Relaxed surfaces of CsSr3Nb8O16 (P21/m)

Miller indices refer to the conventional cell with roughly a = 5.1 Å, b = 5.9 Å, c = 26.1 Å, beta = 90.1°. A slab's termination, or an adsorbate's site, needn't be the most stable one. Unless it was free, the lattice is the bulk crystal's, which may come from another functional.

A (001) slab (2 Cs, 16 Nb, 32 O and 6 Sr atoms), relaxed in r2SCAN:
56
Lattice="5.1078 0 0 0 5.8979 0 0 0 42.4938" pbc="T T F"
Cs 0.936 1.474 8.462
O 2.661 1.474 10.621
O 0.121 2.955 10.643
O 0.121 5.892 10.643
O 2.658 4.423 10.656
Nb 4.369 1.474 11.836
Nb 1.825 0.002 11.863
Nb 1.825 2.947 11.863
Nb 4.351 4.423 11.858
O 2.673 1.474 13.119
O 2.681 4.423 13.148
O 0.099 0.019 13.18
O 0.099 2.93 13.18
Sr 1.065 4.423 14.923
Sr 4.146 1.474 15.028
O 2.539 1.474 16.82
O 0 2.975 16.801
O 0 5.872 16.801
O 2.541 4.423 16.86
Nb 3.39 0 18.117
Nb 0.851 1.474 18.082
Nb 3.39 2.949 18.117
Nb 0.851 4.423 18.152
O 0 0.026 19.437
O 2.541 1.474 19.377
O 0 2.923 19.437
O 2.538 4.423 19.416
Sr 4.139 4.423 21.202
Sr 1.057 1.474 21.292
O 2.658 1.474 23.078
O 0.089 2.975 23.057
O 2.655 4.423 23.117
O 0.089 5.872 23.057
Nb 4.345 1.474 24.342
Nb 1.806 0 24.377
Nb 1.806 2.949 24.377
Nb 4.345 4.423 24.412
O 2.655 1.474 25.634
O 0.088 0.026 25.693
O 0.088 2.923 25.693
O 2.657 4.423 25.673
Sr 1.049 4.423 27.466
Sr 4.131 1.474 27.571
O 2.515 1.474 29.346
O 5.097 2.968 29.313
O 5.097 5.879 29.313
O 2.523 4.423 29.375
Nb 0.845 1.474 30.636
Nb 3.371 2.951 30.631
Nb 3.371 5.896 30.631
Nb 0.827 4.423 30.658
O 2.538 1.474 31.838
O 5.075 0.006 31.851
O 5.075 2.943 31.851
O 2.535 4.423 31.873
Cs 4.26 4.423 34.031

A (120) slab (8 Cs, 64 Nb, 128 O and 24 Sr atoms), relaxed in r2SCAN:
224
Lattice="11.796 0 0 -0.0381 26.1771 0 0 0 25.8404" pbc="T T F"
Cs 2.543 13.434 8.017
Nb 0.007 9.385 8.081
Nb 2.962 9.357 8.09
Nb 5.906 9.358 8.082
Nb 8.891 9.412 8.075
Sr 8.637 6.005 8.34
Nb 2.971 22.944 8.285
Nb -0.001 23.001 8.282
Nb 5.897 22.961 8.285
Nb 8.868 23.019 8.285
Sr 2.738 0.151 8.392
Sr 8.617 19.635 8.501
O 10.324 8.002 8.687
O 7.41 8.078 8.704
O 4.439 10.638 8.72
O 1.487 8.089 8.768
O 4.44 8.105 8.817
O 1.492 10.628 8.751
O 7.388 10.602 8.764
O 10.348 10.6 8.829
O 10.314 21.628 8.944
O 4.411 24.36 8.894
O 1.483 21.707 9.024
O 7.396 21.699 9.013
O 1.496 24.291 8.969
O 7.381 24.283 8.982
O 10.341 24.257 9.047
O 4.443 21.734 9.093
O 10.257 1.934 9.244
O 4.36 4.232 9.205
O 4.36 1.674 9.311
O 7.336 1.89 9.296
O 1.439 4.285 9.263
O 7.311 4.44 9.328
O 10.26 4.497 9.272
O 1.415 1.735 9.362
O 7.323 15.604 9.449
O 10.245 15.639 9.386
O 4.344 17.881 9.429
O 4.343 15.433 9.532
O 1.398 17.881 9.451
O 7.306 18.092 9.519
O 10.234 18.156 9.457
O 1.4 15.414 9.589
Sr 0.185 6.232 9.721
Cs 6.095 13.071 9.777
Sr 6.044 26.146 9.83
Sr 0.174 19.842 9.932
Nb 2.896 3.052 10.016
Nb 5.849 3.113 9.986
Nb 8.793 3.14 10.017
Nb 11.748 3.081 9.986
Nb 2.893 16.649 10.143
Nb 5.861 16.724 10.147
Nb 11.702 16.671 10.147
Nb 8.78 16.784 10.195
Sr 4.258 6.165 10.517
Nb 7.396 9.339 10.544
Sr 10.163 0.049 10.624
Nb 10.328 9.332 10.577
Nb 1.494 9.387 10.555
Nb 4.442 9.412 10.55
Cs 10.005 13.122 10.628
Nb 1.488 23.038 10.739
Nb 7.386 23.01 10.741
Sr 4.249 19.802 10.754
Nb 10.323 22.964 10.763
Nb 4.423 23.083 10.763
O 5.892 8.034 11.363
O 8.868 8.047 11.387
O 0.029 8.058 11.436
O 2.968 8.118 11.355
O 0.001 10.596 11.366
O 2.967 10.607 11.378
O 5.94 10.569 11.4
O 8.85 10.551 11.379
O -0.024 24.349 11.537
O 8.862 24.272 11.544
O 0.025 21.732 11.641
O 5.877 21.732 11.582
O 8.85 21.733 11.605
O 2.964 21.806 11.585
O 2.951 24.349 11.564
O 5.921 24.347 11.604
O 5.857 1.804 11.698
O 8.825 1.848 11.707
O 11.74 1.837 11.726
O 2.93 4.389 11.667
O 5.84 4.399 11.688
O 8.793 4.361 11.717
O 11.754 4.431 11.657
O 2.896 1.879 11.751
O 11.756 18.111 11.84
O 5.814 15.582 11.897
O 8.803 15.572 11.898
O 11.747 15.607 11.92
O 8.777 18.045 11.897
O 2.902 18.067 11.87
O 5.819 18.092 11.877
O 2.895 15.615 11.961
Cs 1.642 13.079 12.204
Sr 7.448 6.295 12.293
Sr 1.521 26.149 12.374
Nb 7.334 3.086 12.546
Nb 1.436 3.179 12.543
Sr 7.436 19.945 12.471
Nb 4.376 3.125 12.555
Nb 10.274 3.138 12.555
Nb 7.306 16.769 12.736
Nb 10.265 16.827 12.736
Nb 4.356 16.827 12.772
Nb 1.436 16.855 12.757
Nb 5.898 9.341 13.083
Nb 0.028 9.428 13.105
Nb 2.978 9.369 13.069
Nb 8.865 9.369 13.105
Nb 5.898 23.018 13.298
Nb 0 23.11 13.295
Nb 2.958 23.071 13.286
Nb 8.856 23.058 13.286
Sr 11.694 6.251 13.369
Sr 5.813 0.048 13.466
Sr 11.682 19.902 13.547
Cs 5.692 13.117 13.637
O 10.353 8.151 13.943
O 1.52 10.614 13.943
O 4.439 10.581 13.88
O 7.383 10.59 13.921
O 10.327 10.625 13.942
O 1.515 8.104 13.964
O 4.432 8.13 13.97
O 7.374 8.086 14
O 10.337 21.836 14.124
O 4.438 24.318 14.089
O 10.305 24.348 14.133
O 1.477 24.392 14.143
O 7.39 24.359 14.114
O 1.413 1.849 14.236
O 7.309 4.464 14.199
O 10.28 4.464 14.235
O 1.494 21.798 14.153
O 4.404 21.808 14.174
O 7.376 21.766 14.184
O 4.383 1.847 14.277
O 7.358 1.848 14.304
O 10.268 1.925 14.297
O 4.37 4.391 14.256
O 1.457 4.465 14.259
O 1.394 15.627 14.441
O 7.305 18.138 14.404
O 4.367 15.589 14.463
O 7.333 15.6 14.475
O 10.28 15.645 14.461
O 4.366 18.079 14.485
O 10.262 18.149 14.453
O 1.442 18.162 14.478
Nb 2.911 3.114 15.077
Nb 5.846 3.158 15.101
Nb 8.807 3.233 15.077
Nb 11.744 3.187 15.1
Sr 3.085 6.394 15.087
Cs 9.125 13.074 15.212
Sr 8.967 26.147 15.216
Nb 2.892 16.784 15.29
Nb 5.84 16.81 15.285
Nb 8.802 16.865 15.263
Nb 11.734 16.857 15.297
Sr 3.076 20.031 15.324
Nb 10.35 9.412 15.646
Nb 1.473 9.472 15.694
Nb 4.441 9.548 15.698
Nb 7.428 9.525 15.694
Nb 4.438 23.145 15.825
Nb 10.336 23.056 15.824
Sr 7.16 6.355 15.909
Nb 1.485 23.084 15.854
Nb 7.382 23.115 15.854
Sr 1.29 0.05 16.011
Cs 1.239 13.125 16.063
Sr 7.149 19.964 16.12
O 0.028 8.104 16.322
O 2.991 10.763 16.308
O 5.934 10.783 16.251
O 8.896 8.04 16.383
O 2.99 8.315 16.411
O 5.936 8.315 16.389
O 0.011 10.593 16.391
O 8.885 10.557 16.454
O 0.023 21.757 16.512
O -0.002 24.306 16.544
O 2.974 24.523 16.53
O 5.918 24.462 16.478
O 8.87 21.7 16.568
O 5.895 21.911 16.578
O 2.974 21.964 16.635
O 8.873 24.263 16.596
O 2.891 4.462 16.748
O 8.788 1.939 16.794
O 5.851 4.489 16.816
O 11.734 4.498 16.828
O 2.923 1.836 16.946
O 5.838 1.905 16.871
O 11.749 1.914 16.858
O 8.816 4.568 16.897
O 8.782 15.597 17.012
O 2.894 18.091 17.024
O 2.895 15.558 17.12
O 5.841 15.569 17.089
O 11.742 15.594 17.077
O 5.847 18.108 17.073
O 11.72 18.119 17.137
O 8.806 18.194 17.153
Sr 10.513 6.562 17.34
Sr 4.596 26.046 17.448
Sr 10.493 20.191 17.501
Nb 1.437 3.235 17.555
Nb 7.334 3.195 17.558
Nb 10.262 3.178 17.555
Nb 4.363 3.252 17.556
Cs 4.791 12.763 17.823
Nb 1.428 16.838 17.758
Nb 4.372 16.839 17.75
Nb 7.327 16.811 17.76
Nb 10.239 16.784 17.765

A (121) slab (10 Cs, 80 Nb, 160 O and 30 Sr atoms), relaxed in r2SCAN with the first 100 atoms held:
280
Lattice="11.796 0 0 4.3854 26.2993 0 0 0 29.297" pbc="T T F"
O 8.792 0.835 12.314
O 11.768 0.813 12.327
O 2.897 0.875 12.316
O 11.741 3.441 12.536
O 2.895 3.418 12.563
O 5.869 3.437 12.581
O 8.794 3.379 12.559
Cs 10.061 12.143 12.672
O 5.929 7.048 12.837
O 11.851 7.044 12.879
O 3.01 7.114 12.854
O 8.905 7.078 12.852
Sr 5.999 25.196 12.869
O 3.003 9.59 13.098
O 5.963 9.577 13.114
O 8.893 9.558 13.099
O 11.84 9.58 13.078
Nb 4.369 2.046 13.286
Nb 7.331 2.013 13.276
Nb 10.267 2.046 13.286
Nb 1.433 2.082 13.282
Sr 4.243 18.85 13.274
Sr 7.514 5.236 13.481
Nb 7.389 22.04 13.468
Nb 10.325 22.004 13.473
Nb 13.287 22.04 13.469
Nb 4.427 22.074 13.479
O 5.794 14.51 13.641
O 2.864 14.528 13.656
O 8.754 14.497 13.657
O 11.713 14.506 13.677
O 2.852 17.009 13.903
O 5.829 17.038 13.918
O 8.747 16.973 13.901
O 11.702 17.042 13.876
Sr 10.144 25.19 13.886
Cs 13.493 11.943 14.083
O 5.888 20.65 14.174
O 11.812 20.646 14.219
O 8.862 20.668 14.192
O 14.759 20.707 14.196
O 8.861 23.211 14.439
O 11.786 23.273 14.428
O 14.761 23.251 14.441
Sr 11.657 5.038 14.48
O 5.914 23.269 14.473
Nb 4.33 15.64 14.632
Nb 7.279 15.606 14.62
Nb 10.221 15.642 14.619
Nb 13.193 15.663 14.616
Nb 3.004 8.2 14.665
Nb 5.937 8.177 14.681
Nb 8.909 8.199 14.678
Nb 11.851 8.235 14.677
O 1.42 0.572 14.824
Sr 7.473 18.803 14.817
O 4.369 0.589 14.856
O 7.344 0.567 14.869
O 10.269 0.629 14.858
O 4.371 3.133 15.101
O 1.446 3.191 15.123
O 7.318 3.195 15.078
O 10.268 3.172 15.105
Cs 5.637 11.897 15.214
O 1.505 6.802 15.379
O 4.482 6.832 15.394
O 7.428 6.798 15.421
O 10.383 6.868 15.396
Sr 13.372 24.95 15.411
O 4.47 9.312 15.641
O 7.417 9.334 15.62
O 10.376 9.344 15.64
O 13.336 9.331 15.656
Nb 2.907 1.767 15.818
Nb 5.843 1.8 15.828
Nb 8.805 1.837 15.824
Nb 11.741 1.8 15.829
Sr 11.616 18.604 15.816
Sr 3.091 4.99 16.023
Nb 5.901 21.758 16.015
Nb 8.863 21.794 16.011
Nb 11.799 21.828 16.021
Nb 14.761 21.794 16.01
O 4.331 14.251 16.199
O 7.29 14.26 16.219
O 10.237 14.283 16.198
O 13.167 14.264 16.183
O 4.324 16.727 16.443
O 7.279 16.797 16.418
O 10.225 16.763 16.445
Sr 5.72 24.944 16.428
O 13.201 16.792 16.46
Cs 9.069 11.697 16.625
O 4.439 20.422 16.734
O 13.261 20.404 16.716
O 10.336 20.461 16.738
O 7.388 20.4 16.761
O 4.437 22.966 16.981
O 7.362 23.027 16.97
O 10.338 23.005 16.983
Sr 13.017 19.171 8.211
Cs 10.167 12.586 8.36
Nb 4.435 22.534 8.485
Nb 7.407 22.475 8.479
Nb 10.334 22.481 8.478
Nb 13.306 22.54 8.488
O 2.831 15.096 8.607
O 11.701 15.003 8.695
O 5.782 14.873 8.808
O 8.772 14.894 8.752
O 5.789 17.326 8.941
O 8.738 17.324 8.908
Sr 7.127 25.828 8.874
O 11.707 17.485 8.978
O 14.63 17.589 8.965
O 14.742 21.094 8.978
O 11.833 21.145 9.085
O 5.921 21.158 9.071
O 8.882 21.181 9.138
O 8.843 23.805 9.234
O 5.934 23.734 9.329
O 11.819 23.722 9.313
Sr 8.651 5.345 9.435
Nb 7.28 15.984 9.437
O 14.78 23.687 9.38
Nb 4.299 16.033 9.466
Nb 10.257 16.087 9.488
Nb 13.168 16.133 9.541
Cs 2.63 12.547 9.635
Nb 2.995 8.664 9.697
Nb 5.946 8.67 9.686
Nb 8.92 8.735 9.685
Nb 11.845 8.703 9.682
Sr 4.577 19.2 9.697
O 1.418 1.03 9.941
O 4.364 0.978 9.906
O 7.321 1.162 9.917
O 10.253 1.184 9.882
O 4.355 3.54 10.109
O 1.422 3.556 10.147
O 10.347 7.279 10.148
O 7.317 3.681 10.196
O 10.263 3.735 10.168
O 1.524 7.336 10.247
O 7.452 7.344 10.209
O 4.483 7.357 10.296
Sr 10.468 25.508 10.304
O 4.47 9.878 10.439
O 7.43 9.863 10.481
O 10.387 9.868 10.537
O 13.313 9.853 10.498
Sr 8.648 19.06 10.465
Nb 5.846 2.324 10.737
Nb 11.746 2.261 10.729
Nb 2.891 2.267 10.755
Nb 8.788 2.311 10.761
Sr 11.976 5.404 10.913
Nb 14.755 22.218 10.95
Nb 5.924 22.281 10.928
Nb 11.821 22.273 10.928
Nb 8.858 22.327 10.958
O 13.196 14.739 11.102
O 4.342 14.777 11.112
O 7.281 14.79 11.131
O 10.2 14.761 11.105
Sr 14.578 25.49 11.11
O 7.285 17.214 11.32
O 4.349 17.266 11.333
Cs 6.042 12.29 11.399
O 13.162 17.202 11.369
O 10.217 17.255 11.354
O 10.309 20.912 11.623
O 7.405 20.962 11.638
Sr 4.291 5.268 11.701
O 4.449 20.89 11.67
O 13.282 20.908 11.657
O 13.303 23.438 11.871
O 4.418 23.494 11.869
O 7.392 23.489 11.895
O 10.345 23.505 11.918
Nb 7.424 8.44 12.143
Nb 11.693 15.843 12.077
Nb 2.858 15.893 12.077
Nb 5.826 15.918 12.11
Nb 8.744 15.894 12.113
Nb 1.535 8.444 12.156
Nb 10.364 8.417 12.161
Nb 4.479 8.486 12.163
Sr 11.846 19.023 12.243
O 5.849 0.832 12.297
O 13.281 23.009 17
Sr 7.284 4.818 17.054
Nb 2.855 15.354 17.134
Nb 5.799 15.396 17.141
Nb 8.766 15.423 17.136
Nb 1.508 7.923 17.187
Nb 4.476 7.948 17.22
Nb 10.386 7.947 17.184
Nb 7.437 7.998 17.22
Nb 11.706 15.401 17.154
O 2.916 0.347 17.428
O 8.785 0.335 17.379
O 5.827 0.402 17.426
O 11.738 0.352 17.402
O 5.848 2.932 17.64
O 2.885 2.951 17.627
Sr 14.839 18.573 17.596
O 8.82 2.928 17.674
O 11.725 2.878 17.659
O 5.968 6.638 17.928
O 8.913 6.585 17.943
Cs 13.088 11.55 17.898
O 2.985 6.574 17.964
O 11.845 6.627 17.977
O 2.992 9.063 18.185
O 5.934 9.102 18.195
O 8.93 9.08 18.192
O 11.849 9.051 18.166
Sr 8.937 24.65 18.187
Nb 10.272 1.513 18.339
Nb 4.375 1.623 18.347
Nb 1.41 1.56 18.369
Nb 7.309 1.568 18.369
Sr 7.154 18.436 18.384
Nb 10.342 21.53 18.536
Nb 4.443 21.573 18.542
Nb 13.284 21.516 18.56
Nb 7.384 21.579 18.568
Sr 10.482 4.781 18.832
O 5.817 13.987 18.799
O 8.743 13.973 18.76
O 11.7 13.978 18.816
O 2.864 13.963 18.858
O 2.851 16.484 19.001
O 5.81 16.504 19.05
Sr 13.047 24.632 18.993
O 11.678 16.497 19.087
O 8.783 16.562 19.149
O 8.867 20.105 19.129
O 11.813 20.159 19.101
O 5.912 20.284 19.15
O 14.775 20.301 19.188
O 8.877 22.656 19.415
O 11.809 22.678 19.38
O 5.916 22.811 19.356
O 14.766 22.863 19.391
Sr 2.757 4.64 19.6
Nb 7.285 15.138 19.615
Nb 10.21 15.106 19.612
Nb 4.339 15.176 19.6
Nb 13.184 15.17 19.611
Cs 4.704 11.294 19.662
Nb 5.962 7.708 19.756
Nb 3.035 7.808 19.831
Nb 8.873 7.753 19.809
O 4.35 0.154 19.917
Nb 11.85 7.857 19.86
Sr 10.479 18.496 19.862
O 1.4 0.107 19.968
O 7.311 0.118 19.984
O 10.287 0.035 20.063
O 1.413 2.682 20.226
O 7.297 2.696 20.212
O 10.248 2.66 20.159
O 4.388 2.746 20.319
O 4.5 6.252 20.332
O 7.423 6.356 20.319
O 1.545 6.514 20.356
O 10.392 6.517 20.389
Sr 4.593 24.312 20.423
O 10.358 8.946 20.545
O 1.552 8.968 20.489
O 7.429 8.838 20.602
O 4.503 8.745 20.69
Nb 2.899 1.307 20.812
Nb 5.824 1.3 20.809
Nb 8.796 1.359 20.819
Nb 11.723 1.365 20.818
Cs 8.963 11.255 20.937
Sr 6.113 4.669 21.086

A (12-1) slab (10 Cs, 80 Nb, 160 O and 30 Sr atoms), relaxed in r2SCAN with the first 120 atoms held:
280
Lattice="11.796 0 0 -4.4617 26.3036 0 0 0 30.1594" pbc="T T F"
O -0.028 2.806 12.407
O 8.792 2.825 12.39
O 2.897 2.864 12.385
Sr -0.18 20.936 12.392
Sr 7.514 7.369 12.684
O 4.437 25.44 12.691
O -1.458 25.479 12.686
O 1.49 25.503 12.714
O 7.362 25.499 12.669
O -1.46 22.936 12.937
O 1.465 22.876 12.927
O 4.439 22.897 12.941
O 7.388 22.88 12.972
Nb 1.433 4.236 13.099
Nb 4.369 4.201 13.11
Nb 7.331 4.166 13.106
Nb 10.267 4.201 13.11
Cs 5.637 14.239 13.097
Sr 1.614 1.03 13.31
Nb 0.055 10.542 13.278
Nb 3.004 10.505 13.273
Nb 5.937 10.486 13.293
Nb 8.909 10.507 13.286
O 7.279 19.278 13.331
O 4.324 19.215 13.37
O -1.571 19.251 13.365
O 1.405 19.283 13.374
O 1.371 16.748 13.591
O 4.331 16.738 13.609
O -1.559 16.769 13.602
O 7.29 16.752 13.626
Sr -0.139 7.367 13.703
Sr 3.049 21.188 13.915
O -1.42 11.816 14.009
O 1.54 11.806 14.027
O 4.47 11.785 14.016
O 7.417 11.803 13.991
O -1.413 9.339 14.248
O 1.505 9.272 14.244
Sr 5.758 1.221 14.308
O 4.482 9.304 14.253
O 7.428 9.276 14.286
Nb -0.093 18.049 14.345
Nb 2.856 18.013 14.34
Nb 5.797 18.048 14.332
Nb -3.026 18.069 14.325
Cs 9.069 14.315 14.521
Nb 1.478 24.319 14.519
Nb -1.458 24.353 14.508
Nb 4.44 24.353 14.508
Nb 7.376 24.388 14.512
O 7.318 5.674 14.646
O 4.371 5.618 14.68
O 1.446 5.679 14.69
O 10.268 5.658 14.677
O 1.42 3.052 14.904
O 4.369 3.075 14.932
O 7.344 3.056 14.949
O 10.269 3.115 14.926
Sr 7.192 21.186 14.933
Sr 3.091 7.619 15.226
O 0.014 25.69 15.233
O 2.939 25.749 15.211
O 5.914 25.73 15.228
O -2.933 25.753 15.256
O -2.959 23.126 15.469
O 0.015 23.147 15.482
O 2.965 23.13 15.514
O 5.912 23.186 15.479
Nb 2.907 4.416 15.648
Nb 8.805 4.486 15.641
Cs 1.214 14.489 15.639
Nb -0.055 4.451 15.652
Nb 5.843 4.451 15.652
Nb 1.513 10.736 15.835
Nb -1.42 10.755 15.815
Nb 4.485 10.757 15.828
Nb 7.427 10.792 15.82
Sr 8.986 1.28 15.851
O -3.018 19.533 15.916
O -0.1 19.465 15.911
O 2.855 19.528 15.873
O 5.801 19.501 15.906
O 5.813 17.019 16.143
O 8.743 16.998 16.132
Sr 7.233 7.617 16.245
O -0.093 16.989 16.151
O 2.866 17.002 16.168
O 2.993 12.053 16.533
Sr -1.374 21.438 16.456
O 0.046 12.035 16.558
O 5.952 12.066 16.55
O 8.912 12.056 16.569
Sr 1.335 1.471 16.85
O 3.004 9.526 16.828
O 8.878 9.522 16.785
O 0.058 9.554 16.795
O 5.959 9.589 16.79
Nb -1.568 18.263 16.881
Nb 1.374 18.298 16.873
Nb 4.346 18.319 16.866
Nb 7.279 18.299 16.886
Nb 0.016 24.604 17.049
Nb 5.914 24.604 17.049
Cs 4.645 14.566 17.062
Nb -2.946 24.569 17.06
Nb 2.952 24.639 17.053
O -0.053 5.868 17.222
O 2.894 5.925 17.188
O 5.844 5.908 17.219
O 8.818 5.929 17.232
O 8.793 3.302 17.445
O -0.055 3.325 17.473
O 2.921 3.306 17.49
O 5.846 3.365 17.468
Sr 2.768 21.436 17.475
Sr -1.333 7.869 17.768
O 7.386 25.94 17.775
O -1.485 25.999 17.752
O 1.491 25.98 17.769
Nb 0.047 10.143 8.281
Nb 2.99 10.138 8.306
Nb 5.953 10.141 8.29
Nb 8.909 10.188 8.271
Sr 8.651 6.779 8.772
O 4.479 11.439 8.843
O -1.411 11.415 8.922
O 1.518 11.408 8.889
O 7.413 11.456 8.879
O -1.449 8.817 8.975
O 1.524 8.89 9.048
O 7.446 8.907 9.002
O 4.48 8.931 9.09
Sr 2.738 0.881 9.276
Cs 5.671 14.077 9.375
Nb -1.443 23.805 9.545
Nb 1.475 23.809 9.544
Nb 4.453 23.886 9.53
Nb 7.376 23.881 9.529
O 1.43 5.103 9.748
O 4.358 5.056 9.695
O 10.268 5.298 9.748
O 7.317 5.243 9.784
O 10.255 2.727 9.932
Sr 4.172 20.534 9.94
O 4.367 2.5 9.995
O 1.417 2.576 10.012
O 7.325 2.701 9.969
O -0.007 25.259 10.016
Sr 0.205 7.078 10.095
O -2.915 25.217 10.122
O 2.96 25.2 10.106
Cs -1.732 14.098 10.192
O 5.925 25.19 10.178
O 5.89 22.568 10.296
O -2.943 22.646 10.376
O 2.985 22.634 10.395
O 0.025 22.671 10.463
Nb -0.047 3.941 10.563
Nb 2.895 3.931 10.581
Nb 5.846 3.987 10.554
Nb 8.789 3.994 10.585
Sr 6.088 0.849 10.73
Nb 7.426 10.315 10.745
Nb -1.432 10.277 10.763
Nb 1.534 10.305 10.754
Nb 4.48 10.348 10.754
Sr 4.295 7.08 10.881
O 5.79 19.046 10.927
O -3.076 18.871 10.961
O -0.103 18.948 11.02
O 2.877 19.017 10.986
O 5.785 16.509 11.131
O 8.74 16.426 11.237
O -0.085 16.492 11.213
O 2.869 16.561 11.151
Sr 7.517 20.84 11.363
Sr 10.191 0.994 11.519
O 0.037 11.577 11.453
O 3.005 11.594 11.479
O 5.96 11.6 11.487
O 8.906 11.576 11.476
O 0.054 9.047 11.703
O 3.017 9.106 11.65
O 5.938 9.051 11.65
O 8.899 9.071 11.663
Nb -1.571 17.73 11.748
Nb 1.386 17.783 11.746
Nb 7.281 17.677 11.759
Nb 4.325 17.764 11.779
Cs 1.641 14.094 11.928
Nb -2.933 24.107 11.975
Nb 2.969 24.099 11.976
Nb 5.903 24.061 12.008
Nb 0.006 24.154 11.997
O -0.045 5.42 12.121
O 2.921 5.39 12.127
O 5.845 5.414 12.148
O 8.793 5.363 12.173
O 5.85 2.819 12.372
O 4.433 25.986 17.788
O -1.468 23.385 18.038
O 1.49 23.441 17.986
O 4.438 23.39 18.011
O 7.361 23.415 18.032
Nb 1.42 4.698 18.185
Nb 4.38 4.744 18.152
Nb 7.314 4.706 18.183
Nb 10.277 4.65 18.162
Cs 8.642 14.71 18.231
Nb 5.958 11.041 18.38
Nb 8.897 11.021 18.413
Nb 0.058 11.074 18.411
Nb 3.001 11.128 18.401
O 1.384 19.733 18.497
O 7.266 19.699 18.509
O -1.567 19.757 18.456
O 4.345 19.753 18.509
Sr 4.554 1.507 18.641
O -1.55 17.227 18.706
O 1.376 17.229 18.683
O 4.323 17.205 18.672
O 7.278 17.21 18.68
Sr 2.766 7.964 18.797
O -1.428 12.312 18.946
O 1.543 12.378 18.923
O 7.414 12.244 19.008
O 4.498 12.296 19.028
O -1.41 9.856 19.14
O 4.492 9.759 19.233
O 7.406 9.788 19.174
O 1.563 9.934 19.198
Sr 5.988 21.725 19.278
Sr 8.657 1.652 19.43
Nb -3.047 18.5 19.405
Nb -0.081 18.527 19.396
Nb 2.856 18.49 19.414
Nb 5.803 18.456 19.406
Nb 1.493 24.811 19.574
Nb 4.436 24.818 19.606
Nb -1.466 24.864 19.597
Nb 7.388 24.873 19.579
O 10.258 6.133 19.696
O 1.43 6.159 19.784
O 7.298 6.17 19.764
O 4.393 6.236 19.863
O 1.402 3.588 20.038
O 4.358 3.614 19.982
Cs 0.219 14.707 19.967
O 10.29 3.545 20.144
O 7.323 3.604 20.053
Sr -1.718 21.726 20.065
O -2.93 26.229 20.147
O 10.377 0.001 20.164
Sr 6.111 8.271 20.219
O 0.028 26.078 20.228
O 2.958 26.103 20.191
O 0.015 23.506 20.411
O 2.966 23.562 20.375
O -2.943 23.702 20.411
O 5.925 23.749 20.464
Nb 2.907 4.923 20.63
Nb 5.83 4.918 20.629
Nb -0.07 5 20.614
Nb 8.808 4.995 20.616
Cs 4.612 14.727 20.784
Sr 0.211 1.62 20.883
O -3.037 19.915 21.112
O 5.803 19.873 21.069
O -0.102 17.39 21.238
O 2.837 19.897 21.158
O -0.064 19.988 21.185
O 2.87 17.349 21.281
O 5.804 17.366 21.316
O 8.765 17.396 21.27
Sr 1.632 22.026 21.387
Nb 1.373 18.616 21.889
Nb -1.56 18.662 21.879
Nb 4.33 18.664 21.87
Nb 7.293 18.667 21.853

A (100) slab (4 Cs, 32 Nb, 64 O and 12 Sr atoms), relaxed in r2SCAN:
112
Lattice="5.8979 0 0 0 26.1772 0 0 0 28.1829" pbc="T T F"
Nb 0.001 3.11 8.346
Nb 2.947 3.11 8.346
Nb 2.961 16.845 8.37
Nb 5.886 16.845 8.37
O 1.474 1.846 9.036
O 4.423 4.371 9.031
O 1.474 15.597 8.995
O 4.423 15.589 9.013
O 4.423 18.098 9.049
O 4.423 1.823 9.063
O 1.474 4.394 9.059
O 1.474 18.116 9.062
Cs 4.423 12.812 10.147
Sr 1.474 6.395 10.527
Sr 4.423 26.054 10.541
Sr 1.474 20.04 10.581
Nb 1.474 3.083 10.772
Nb 4.423 3.147 10.772
Nb 1.474 16.789 10.827
Nb 4.423 16.837 10.82
O 0.01 10.555 11.505
O 2.939 10.555 11.505
O 2.987 1.79 11.614
O 5.86 1.79 11.614
O 0.035 4.43 11.608
O 2.914 4.43 11.608
O 2.95 8 11.554
O 5.896 8 11.554
O 0.036 18.155 11.636
O 2.913 18.155 11.636
O 2.955 21.741 11.586
O 5.891 21.741 11.586
O 0.007 24.387 11.57
O 2.942 24.387 11.57
O 2.964 15.598 11.657
O 5.882 15.598 11.657
Nb 4.423 9.413 12.228
Nb 1.474 9.36 12.255
Nb 1.474 23.029 12.322
Nb 4.423 23.097 12.323
Sr 1.474 0.042 12.565
Sr 4.423 6.236 12.55
Sr 4.423 19.88 12.613
Cs 1.474 13.122 12.662
Nb 0 3.122 13.322
Nb 2.949 3.122 13.322
Nb 0.006 16.828 13.373
Nb 2.943 16.828 13.373
O 4.423 10.598 13.945
O 1.474 8.094 13.967
O 4.423 8.13 13.97
O 1.474 10.569 13.96
O 1.474 21.809 14.015
O 4.423 21.849 14.02
O 1.474 24.308 14.008
O 4.423 24.351 14.001
O 1.474 1.852 14.182
O 4.423 1.895 14.175
O 1.474 4.354 14.163
O 4.423 4.394 14.168
O 1.474 15.605 14.238
O 4.423 15.634 14.223
O 1.474 18.073 14.212
O 4.423 18.109 14.216
Nb 2.955 9.375 14.81
Nb 5.892 9.375 14.81
Nb 0 23.081 14.861
Nb 2.949 23.081 14.861
Cs 4.423 13.081 15.521
Sr 1.474 6.323 15.57
Sr 1.474 19.967 15.633
Sr 4.423 26.161 15.618
Nb 1.474 3.106 15.86
Nb 4.423 3.174 15.861
Nb 4.423 16.843 15.928
Nb 1.474 16.79 15.955
O 2.985 8.048 16.547
O 5.862 8.048 16.547
O 0.015 10.605 16.526
O 2.933 10.605 16.526
O 2.956 1.816 16.613
O 5.891 1.816 16.613
O 0.006 4.462 16.597
O 2.942 4.462 16.597
O 0.001 18.203 16.629
O 2.948 18.203 16.629
O 2.984 21.773 16.574
O 5.863 21.773 16.574
O 0.038 24.413 16.569
O 2.911 24.413 16.569
O 2.959 15.647 16.677
O 5.887 15.647 16.677
Nb 1.474 9.366 17.363
Nb 4.423 9.414 17.356
Nb 1.474 23.056 17.411
Nb 4.423 23.12 17.411
Sr 1.474 0.149 17.642
Sr 4.423 6.163 17.602
Sr 4.423 19.808 17.656
Cs 1.474 13.391 18.036
O 1.474 8.105 19.134
O 4.423 8.087 19.121
O 4.423 21.809 19.124
O 1.474 24.38 19.12
O 4.423 24.357 19.147
O 1.474 10.614 19.17
O 4.423 10.606 19.188
O 1.474 21.831 19.152
Nb 0.012 9.358 19.813
Nb 2.937 9.358 19.813
Nb 2.95 23.093 19.836
Nb 5.896 23.093 19.836
